Relaxed surfaces of RuMnNaBaO6 (F-43m)

Miller indices refer to the conventional cell with roughly a = 7.7 Å. A slab's termination, or an adsorbate's site, needn't be the most stable one. Unless it was free, the lattice is the bulk crystal's, which may come from another functional.

A (311) slab (5 Ba, 5 Mn, 5 Na, 30 O and 5 Ru atoms, net moment 2.1 μB), relaxed in r2SCAN with the first 16 atoms held:
50
Lattice="5.4584 0 0 -2.7292 9.0517 0 0 0 27.4655" pbc="T T F"
Ru 2.729 0.823 11.994
O 1.348 2.072 12.583
O 4.11 2.072 12.583
Na 0 6.583 12.576
O 2.729 6.593 12.555
Mn 0 3.292 13.158
Ba 0 0 13.74
O -1.348 4.511 13.733
O 1.348 4.511 13.733
O 0 9.042 13.761
Ru 2.729 5.76 14.322
O 0 2.479 14.882
Na 2.729 2.469 14.904
O -1.348 7.009 14.911
O 1.348 7.009 14.911
Mn 0 8.229 15.485
O 2.725 1.778 7.412
O -0.047 5.89 7.963
Na 2.757 5.922 8.131
Mn 2.786 2.738 8.697
O 1.602 3.969 8.837
Ba -0.006 8.373 8.838
O 4.288 3.514 8.963
O 2.733 8.139 9.062
Ru 0.015 5.057 9.581
O 2.559 1.732 10.096
O -1.467 6.095 10.199
O 1.262 6.296 10.332
Na 0.019 1.718 10.476
Mn 2.716 7.495 10.707
O -1.303 8.613 11.303
O 1.44 8.784 11.276
O 0.024 4.041 11.395
Ba 2.728 4.188 11.484
Ba -0.002 4.845 16.024
O 2.745 5.024 16.145
O 4.09 0.23 16.232
O 1.424 0.372 16.224
Ru -0.022 1.543 16.805
Na 2.77 7.423 16.971
O 3.933 2.728 17.319
O 1.289 2.852 17.491
O -0.327 7.152 17.653
Mn 2.715 3.997 17.773
O -0.038 0.674 18.435
Ba 2.684 0.63 18.613
O 1.55 5.345 18.671
O -1.353 4.887 18.89
Ru -0.033 6.07 19.104
O -0.057 7.205 20.401

A (311) slab (5 Ba, 5 Mn, 5 Na, 30 O and 5 Ru atoms, net moment 2.3 μB), relaxed in r2SCAN with the first 16 atoms held:
50
Lattice="5.4584 0 0 -2.7292 9.0517 0 0 0 27.4655" pbc="T T F"
Mn 0 3.292 11.98
Ba 0 0 12.562
O -1.348 4.511 12.555
O 1.348 4.511 12.555
O 0 9.042 12.583
Ru 2.729 5.76 13.144
O 0 2.479 13.705
Na 2.729 2.469 13.726
O -1.348 7.009 13.733
O 1.348 7.009 13.733
Mn 0 8.229 14.308
O 1.381 0.397 14.882
O 4.077 0.397 14.882
Ba 0 4.937 14.889
O 2.729 4.927 14.911
Ru 0 1.646 15.471
O 0.256 5.611 6.57
Ru -0.102 5.733 8.209
O -1.764 6.356 8.581
O 2.655 1.742 9.007
O -0.129 4.158 9.102
Na -0.012 1.739 9.187
O 1.15 6.509 9.251
Mn 2.706 7.602 9.701
Ba 2.661 4.19 10.063
O -1.27 8.583 10.114
O 1.549 8.938 10.096
Ru 2.731 0.919 10.614
O 1.254 2.141 11.196
O 4.046 2.258 11.258
O 2.778 6.55 11.391
Na -0.032 6.817 11.597
Na 2.731 7.249 15.836
O 0.001 7.476 16.145
O 1.359 2.865 16.152
O 4.099 2.864 16.152
Mn 2.73 4.06 16.68
O -1.426 5.408 17.204
O 1.429 5.411 17.205
Ba 2.729 0.837 17.318
O 0 0.709 17.368
Ru 0.001 6.457 17.875
Na 0.001 3.347 18.186
O 2.729 3.349 18.339
O -1.367 7.739 18.717
O 1.366 7.739 18.718
Mn 2.729 8.783 18.802
O 0 5.459 19.463
Ba 2.73 5.458 19.658
O 0 0.669 20.091

A (110) slab (4 Ba, 4 Mn, 4 Na, 24 O and 4 Ru atoms, net moment 4 μB), relaxed in r2SCAN:
40
Lattice="5.4584 0 0 0 7.7193 0 0 0 26.7498" pbc="T T F"
O 1.151 0.004 7.61
O 3.881 0.278 8.099
O 5.316 5.449 8.705
Ru 5.457 0.163 8.883
Ba 2.645 5.873 9.006
O 0.252 2.089 9.055
Na 2.643 1.704 9.435
Mn 5.335 3.859 9.452
O 3.758 3.706 10.186
O 1.102 7.53 10.361
O 1.064 4.067 10.693
O 3.983 7.664 10.652
O 2.628 1.886 11.867
O 2.709 5.762 11.912
Mn 2.711 7.668 11.936
Ba 5.395 1.815 11.965
Ru 2.661 3.848 11.976
Na 5.44 5.908 11.965
O 4.205 3.891 13.033
O 1.262 7.622 13.25
O 1.492 3.762 13.453
O 4.008 0.031 13.67
Na 2.772 2.048 14.739
Ba 2.818 5.674 14.739
Ru 0.093 7.708 14.728
O 0.045 1.903 14.791
Mn 0.043 3.808 14.768
O 0.126 5.746 14.836
O 1.69 0.207 16.011
O 4.229 3.805 16.051
O 1.652 3.671 16.343
O 4.454 7.565 16.518
Na 0.111 5.564 17.269
Mn 2.877 7.718 17.251
O 2.502 5.948 17.648
Ba 0.109 2.013 17.698
Ru 2.756 4.023 17.821
O 2.896 1.59 17.999
O 4.331 4.138 18.605
O 1.603 3.863 19.093

A (100) slab (3 Ba, 3 Mn, 3 Na, 18 O and 3 Ru atoms, net moment 2.1 μB), relaxed in r2SCAN with the first 10 atoms held:
30
Lattice="5.4584 0 0 0 5.4584 0 0 0 25.4725" pbc="T T F"
O 0 0 11.76
Na 2.729 0 11.783
Ba 0 2.729 11.783
O 2.729 2.729 11.806
Ru 0 0 13.713
O 1.381 1.381 13.713
O 4.077 1.381 13.713
Mn 2.729 2.729 13.713
O 1.381 4.077 13.713
O 4.077 4.077 13.713
Ba 2.729 0 7.821
O 0 0 7.941
O 2.729 2.729 7.894
Na 0 2.729 8.27
Mn 0 0 9.73
O 1.363 1.341 9.796
O 4.095 1.341 9.796
Ru 2.729 2.729 9.766
O 1.363 4.118 9.796
O 4.095 4.118 9.796
O 0 0 15.626
Ba 2.729 0 15.712
O 2.729 2.729 15.724
Na 0 2.729 15.801
Mn 0 0 17.636
Ru 2.729 2.729 17.597
O 1.373 1.376 17.741
O 4.086 1.376 17.741
O 1.373 4.082 17.741
O 4.086 4.082 17.741

A (210) slab (6 Ba, 6 Mn, 6 Na, 36 O and 6 Ru atoms, net moment 4 μB), relaxed in r2SCAN with the first 30 atoms held:
60
Lattice="7.7193 0 0 -3.8597 8.6305 0 0 0 27.0509" pbc="T T F"
O 3.86 3.431 11.352
O 0 3.473 11.373
Ba -1.93 7.767 11.363
Na 1.93 7.767 11.363
O 0 0.853 12.247
O 3.86 0.873 12.205
O -1.906 5.178 12.226
Mn 0 5.178 12.226
O 1.906 5.178 12.226
Ru 3.86 5.178 12.226
Na 1.93 2.589 13.089
Ba 5.79 2.589 13.089
O 0 6.884 13.078
O 3.86 6.925 13.099
O 0 4.326 13.931
Mn 0 0 13.952
O 1.906 0 13.952
Ru 3.86 0 13.952
O 5.813 0 13.952
O 3.86 4.305 13.973
O 0 1.705 14.804
O 3.86 1.747 14.825
Na -1.93 6.041 14.815
Ba 1.93 6.041 14.815
Ru 0 3.452 15.678
O 1.953 3.452 15.678
Mn 3.86 3.452 15.678
O 5.766 3.452 15.678
O 0 7.757 15.699
O 3.86 7.778 15.657
O 0.338 7.053 6.919
O 2.791 6.393 7.977
O -2.169 7.398 8.341
Ru -0.325 7.324 8.428
O -0.092 2.673 8.828
Mn 3.904 7.067 8.941
O 4.012 0.119 9.449
Ba 1.853 4.281 9.422
O -0.204 6.017 9.744
O 3.51 8.521 9.73
Na -1.82 4.213 9.9
O 1.975 1.722 10.295
O 3.995 5.9 10.286
Ru -0.09 1.788 10.4
O 5.698 1.88 10.42
Mn 3.846 1.719 10.575
Na 5.941 0.924 16.365
O 3.932 5.204 16.464
Ba 1.899 0.942 16.69
O -0.026 5.117 16.749
Mn -0.024 6.809 17.184
O 3.835 2.704 17.338
O 0.012 2.686 17.41
O 1.768 6.914 17.557
Ru 3.783 6.915 17.558
O -1.756 6.95 17.71
Na 2.066 4.351 17.877
O 3.765 8.52 18.241
Ba 5.683 4.125 18.283
O 3.756 5.866 18.986
